Relaxed surfaces of ScS (Fm-3m)

Miller indices refer to the conventional cell with roughly a = 5.2 Å. A slab's termination, or an adsorbate's site, needn't be the most stable one. Unless it was free, the lattice is the bulk crystal's, which may come from another functional.

A (100) slab (6 S and 6 Sc atoms), relaxed in r2SCAN+rVV10:
12
Lattice="3.6725 0 0 0 3.6725 0 0 0 27.8844" pbc="T T F"
S 1.836 1.836 7.287
Sc 0 0 7.644
Sc 1.836 1.836 10.008
S 0 0 10.082
Sc 0 0 12.595
S 1.836 1.836 12.659
S 0 0 15.226
Sc 1.836 1.836 15.289
S 1.836 1.836 17.802
Sc 0 0 17.876
Sc 1.836 1.836 20.241
S 0 0 20.598

A (511) slab (30 S and 30 Sc atoms), relaxed in r2SCAN+rVV10:
60
Lattice="7.3451 0 0 -1.8363 9.5415 0 0 0 29.8931" pbc="T T F"
Sc -0.007 0.359 7.741
S 1.842 1.908 7.89
S 5.493 1.909 7.885
Sc 3.673 3.537 8.661
Sc -0.005 3.57 8.681
S 1.841 5.375 8.8
S 5.5 5.351 8.821
Sc -0.012 7.003 9.59
Sc 3.682 7.015 9.586
S 1.835 8.819 9.873
S 5.508 8.83 9.915
Sc 1.834 1.039 10.418
Sc 5.508 1.048 10.416
S 0.001 2.811 11.011
S 3.669 2.81 10.99
Sc 1.818 4.598 11.427
Sc 5.524 4.594 11.427
S 3.675 6.345 11.965
S -0.005 6.355 11.972
Sc 5.509 8.15 12.349
Sc 1.833 8.113 12.444
S 1.837 0.339 12.953
S 5.506 0.339 12.954
Sc 0.002 2.125 13.43
Sc 3.67 2.119 13.406
S 1.838 3.874 13.959
S 5.506 3.889 13.956
Sc 0.027 5.66 14.42
Sc 3.645 5.661 14.424
S 1.836 7.421 14.947
S 5.509 7.421 14.947
Sc 0.027 9.181 15.469
Sc 3.646 9.183 15.473
S 0.003 1.411 15.937
S 3.67 1.427 15.934
Sc 1.839 3.182 16.487
Sc 5.507 3.176 16.463
S 0.002 4.962 16.939
S 3.671 4.961 16.94
Sc 1.839 6.73 17.449
Sc 5.508 6.692 17.544
S -0.002 8.498 17.928
S 3.677 8.487 17.921
Sc -0.015 0.707 18.466
Sc 3.691 0.703 18.466
S 1.84 2.491 18.903
S 5.508 2.49 18.882
Sc 0.001 4.252 19.478
Sc 3.675 4.262 19.475
S 1.838 6.023 20.02
S 5.509 6.012 19.978
Sc -0.009 7.827 20.307
Sc 3.684 7.84 20.303
S 1.832 9.468 21.093
S 5.518 9.491 21.072
Sc 5.514 1.731 21.212
Sc 1.836 1.764 21.232
S 0.015 3.392 22.008
S 3.666 3.393 22.004
Sc 5.515 4.942 22.152

A (110) slab (18 S and 18 Sc atoms), relaxed in r2SCAN+rVV10:
36
Lattice="5.1938 0 0 0 7.3451 0 0 0 31.4264" pbc="T T F"
S 2.597 7.343 7.372
Sc 0 7.341 7.78
S 0 1.929 9.242
S 0 5.411 9.238
Sc 2.597 1.667 9.398
Sc 2.597 5.67 9.396
Sc 0 3.678 11.105
S 2.597 3.669 11.062
Sc 0 7.339 11.085
S 2.597 7.342 11.207
Sc 2.597 1.852 12.936
Sc 2.597 5.491 12.941
S 0 1.842 12.957
S 0 5.501 12.956
S 2.597 0.007 14.794
Sc 0 3.678 14.814
S 2.597 3.666 14.789
Sc 0 7.335 14.78
S 0 1.829 16.633
Sc 2.597 1.846 16.647
S 0 5.515 16.638
Sc 2.597 5.503 16.612
Sc 0 3.69 18.486
S 2.597 3.681 18.47
Sc 0 7.329 18.491
S 2.597 7.34 18.469
S 0 1.839 20.219
Sc 2.597 1.843 20.342
Sc 2.597 5.503 20.322
S 0 5.512 20.364
Sc 0 0.169 22.029
Sc 0 3.511 22.03
S 2.597 3.771 22.189
S 2.597 7.253 22.185
Sc 2.597 1.841 23.647
S 0 1.838 24.054
